Relaxed crystal structures

P3N3Br3F3 (Cmc21), relaxed in r2SCAN+D4:
{"group": "Cmc2_1", "cell": {"a": 12.365, "b": 9.966, "c": 7.839}, "sites": [["P", "4a", 0, 0.1595, 0], ["P", "8b", 0.1114, 0.2978, 0.2463], ["N", "4a", 0, 0.3441, 0.326], ["N", "8b", 0.1093, 0.1916, 0.096], ["Br", "4a", 0, 0.2439, 0.7456], ["Br", "8b", 0.2108, 0.468, 0.1799], ["F", "4a", 0, 0.0081, 0.9571], ["F", "8b", 0.1798, 0.2363, 0.3916]]}

NH4PCl4 (P21), relaxed in r2SCAN+D4:
{"group": "P2_1", "cell": {"a": 5.567, "b": 7.435, "c": 9.398, "beta": 111.53}, "sites": [["P", "2a", 0.1454, 0.2548, 0.2964], ["Cl", "2a", 0.2064, 0.0505, -0.0933], ["Cl", "2a", 0.0067, 0.3362, 0.4598], ["Cl", "2a", 0.4399, 0.0806, 0.4358], ["Cl", "2a", 0.8737, 0.0627, 0.1849], ["N", "2a", 0.6619, 0.246, 0.8402], ["H", "2a", 0.5193, 0.1669, 0.8551], ["H", "2a", 0.8295, 0.173, 0.8587], ["H", "2a", 0.7042, 0.3506, 0.9193], ["H", "2a", 0.597, 0.2984, 0.7327]]}

NH4PBr4 (P21), relaxed in r2SCAN+D4:
{"group": "P2_1", "cell": {"a": 5.959, "b": 7.774, "c": 9.919, "beta": 113.19}, "sites": [["P", "2a", 0.1364, 0.262, 0.2986], ["Br", "2a", 0.1977, 0.0624, -0.102], ["Br", "2a", 0.0055, 0.3374, 0.471], ["Br", "2a", 0.4511, 0.0815, 0.4384], ["Br", "2a", 0.8606, 0.0614, 0.1752], ["N", "2a", 0.6589, 0.2613, 0.84], ["H", "2a", 0.5235, 0.1852, 0.8496], ["H", "2a", 0.8138, 0.19, 0.8553], ["H", "2a", 0.7045, 0.3566, 0.9199], ["H", "2a", 0.5966, 0.3184, 0.7393]]}

NH4PCl4 (P21), relaxed in PBE+D3:
{"group": "P2_1", "cell": {"a": 5.521, "b": 7.437, "c": 9.616, "beta": 111.56}, "sites": [["P", "2a", 0.1422, 0.2548, 0.2976], ["Cl", "2a", 0.1928, 0.0442, -0.1032], ["Cl", "2a", 0.0002, 0.3322, 0.4587], ["Cl", "2a", 0.4364, 0.0727, 0.4327], ["Cl", "2a", 0.8652, 0.0635, 0.1827], ["N", "2a", 0.6582, 0.2529, 0.8439], ["H", "2a", 0.5088, 0.173, 0.8535], ["H", "2a", 0.8252, 0.1766, 0.8583], ["H", "2a", 0.7062, 0.3521, 0.9275], ["H", "2a", 0.5964, 0.3149, 0.7413]]}

NH4PCl4 (P-1), relaxed in r2SCAN+D4:
{"group": "P-1", "cell": {"a": 5.274, "b": 9.997, "c": 8.402, "alpha": 58.32, "beta": 95.23, "gamma": 102.37}, "sites": [["P", "2i", 0.5033, 0.3039, 0.3048], ["Cl", "2i", 0.2662, 0.1226, 0.1127], ["Cl", "2i", 0.2829, 0.1396, 0.5437], ["Cl", "2i", 0.7209, 0.4556, 0.3972], ["Cl", "2i", 0.2361, 0.4474, 0.1521], ["N", "2i", -0.2337, 0.2008, -0.1267], ["H", "2i", -0.2564, 0.1033, -0.1438], ["H", "2i", -0.0645, 0.2004, -0.0532], ["H", "2i", -0.3923, 0.1874, -0.0513], ["H", "2i", -0.2198, 0.304, -0.2539]]}

NH4PBr4 (P-1), relaxed in r2SCAN+D4:
{"group": "P-1", "cell": {"a": 5.731, "b": 10.589, "c": 8.461, "alpha": 59.05, "beta": 95.43, "gamma": 104.36}, "sites": [["P", "2i", 0.4874, 0.3039, 0.3044], ["Br", "2i", 0.268, 0.1242, 0.1077], ["Br", "2i", 0.2643, 0.1353, 0.5636], ["Br", "2i", 0.7294, 0.4609, 0.4009], ["Br", "2i", 0.2266, 0.4508, 0.1463], ["N", "2i", -0.2288, 0.1989, -0.1262], ["H", "2i", -0.2532, 0.104, -0.1388], ["H", "2i", -0.0705, 0.2047, -0.0582], ["H", "2i", -0.3747, 0.1868, -0.0519], ["H", "2i", -0.217, 0.2932, -0.2542]]}

NH4PI4 (P-1), relaxed in r2SCAN+D4:
{"group": "P-1", "cell": {"a": 6.341, "b": 11.422, "c": 8.916, "alpha": 58.29, "beta": 96.13, "gamma": 105.21}, "sites": [["P", "2i", 0.4696, 0.3036, 0.3148], ["I", "2i", 0.265, 0.1217, 0.1097], ["I", "2i", 0.2258, 0.1368, 0.5808], ["I", "2i", 0.7367, 0.4588, 0.4126], ["I", "2i", 0.2302, 0.4665, 0.1294], ["N", "2i", -0.2329, 0.1926, -0.1131], ["H", "2i", -0.2557, 0.1038, -0.1237], ["H", "2i", -0.0876, 0.2006, -0.0509], ["H", "2i", -0.3633, 0.1805, -0.0416], ["H", "2i", -0.225, 0.2805, -0.2369]]}

NH4PBr4 (P-1), relaxed in r2SCAN+D4:
{"group": "P-1", "cell": {"a": 5.875, "b": 10.604, "c": 10.108, "alpha": 47.75, "beta": 109.18, "gamma": 115.76}, "sites": [["P", "2i", 0.3798, 0.2142, 0.4319], ["Br", "2i", 0.3981, 0.0792, 0.1461], ["Br", "2i", 0.0792, 0.137, 0.5856], ["Br", "2i", 0.6846, 0.4305, 0.4441], ["Br", "2i", 0.2204, 0.3988, 0.1519], ["N", "2i", -0.1217, 0.2145, -0.071], ["H", "2i", -0.2076, 0.1361, -0.1123], ["H", "2i", 0.0441, 0.1858, 0.0026], ["H", "2i", -0.2467, 0.1834, 0.006], ["H", "2i", -0.081, 0.3464, -0.1792]]}

NH4PBr3Cl (P-1), relaxed in r2SCAN+D4:
{"group": "P-1", "cell": {"a": 5.828, "b": 10.397, "c": 9.841, "alpha": 49.15, "beta": 107.78, "gamma": 114.99}, "sites": [["P", "2i", 0.3745, 0.2067, 0.4365], ["Br", "2i", 0.4014, 0.0817, 0.1516], ["Cl", "2i", 0.1081, 0.1385, 0.5885], ["Br", "2i", 0.6912, 0.4209, 0.4502], ["Br", "2i", 0.2095, 0.3948, 0.1613], ["N", "2i", -0.1177, 0.2113, -0.0673], ["H", "2i", -0.2024, 0.1344, -0.1128], ["H", "2i", 0.0462, 0.1813, 0.0074], ["H", "2i", -0.2462, 0.1804, 0.0106], ["H", "2i", -0.0735, 0.3437, -0.1733]]}

NH4PCl4 (P-1), relaxed in r2SCAN+D4:
{"group": "P-1", "cell": {"a": 5.542, "b": 9.993, "c": 9.733, "alpha": 47.01, "beta": 109.06, "gamma": 114.79}, "sites": [["P", "2i", 0.3901, 0.2166, 0.4299], ["Cl", "2i", 0.3906, 0.0742, 0.1481], ["Cl", "2i", 0.0982, 0.1492, 0.5725], ["Cl", "2i", 0.6765, 0.4311, 0.4354], ["Cl", "2i", 0.2297, 0.396, 0.1574], ["N", "2i", -0.1297, 0.2171, -0.0714], ["H", "2i", -0.2153, 0.1365, -0.1162], ["H", "2i", 0.0455, 0.1843, 0.007], ["H", "2i", -0.2647, 0.1816, 0.0089], ["H", "2i", -0.0892, 0.3586, -0.184]]}

NH4PCl4 (P21), relaxed in r2SCAN+D4:
{"group": "P2_1", "cell": {"a": 5.906, "b": 5.68, "c": 11.25, "beta": 96.09}, "sites": [["P", "2a", 0.1093, 0.036, 0.3439], ["Cl", "2a", -0.2282, 0.3611, 0.1253], ["Cl", "2a", -0.192, -0.1431, 0.3347], ["Cl", "2a", 0.2953, -0.1607, 0.4737], ["Cl", "2a", 0.2381, -0.1004, 0.192], ["N", "2a", 0.2492, 0.3648, 0.0063], ["H", "2a", 0.4022, 0.362, 0.06], ["H", "2a", 0.113, 0.3654, 0.0567], ["H", "2a", 0.2421, 0.5155, -0.0459], ["H", "2a", 0.2388, 0.2151, -0.0465]]}

NH4PBr4 (P21), relaxed in r2SCAN+D4:
{"group": "P2_1", "cell": {"a": 6.266, "b": 5.939, "c": 12.093, "beta": 94.63}, "sites": [["P", "2a", 0.0855, 0.04, 0.3374], ["Br", "2a", -0.2412, 0.3741, 0.1199], ["Br", "2a", -0.2285, -0.1334, 0.3282], ["Br", "2a", 0.2664, -0.1684, 0.4679], ["Br", "2a", 0.2209, -0.0957, 0.1819], ["N", "2a", 0.2446, 0.3767, 0.0089], ["H", "2a", 0.3854, 0.3745, 0.0593], ["H", "2a", 0.113, 0.3775, 0.055], ["H", "2a", 0.2415, 0.5204, -0.0397], ["H", "2a", 0.2387, 0.2335, -0.0399]]}

NH4PBr4 (P-1), relaxed in r2SCAN+D4:
{"group": "P-1", "cell": {"a": 5.899, "b": 5.88, "c": 12.292, "alpha": 99.73, "beta": 89.41, "gamma": 89.71}, "sites": [["P", "2i", 0.1999, -0.1475, 0.3477], ["Br", "2i", -0.2553, 0.2981, 0.1318], ["Br", "2i", -0.1759, -0.1014, 0.3644], ["Br", "2i", 0.2507, -0.5037, 0.3814], ["Br", "2i", 0.2401, -0.2016, 0.1621], ["N", "2i", 0.2488, 0.2485, 0.0004], ["H", "2i", 0.3909, 0.2658, 0.0496], ["H", "2i", 0.1032, 0.2662, 0.0487], ["H", "2i", 0.2502, 0.3757, -0.0484], ["H", "2i", 0.2507, 0.0869, -0.0485]]}
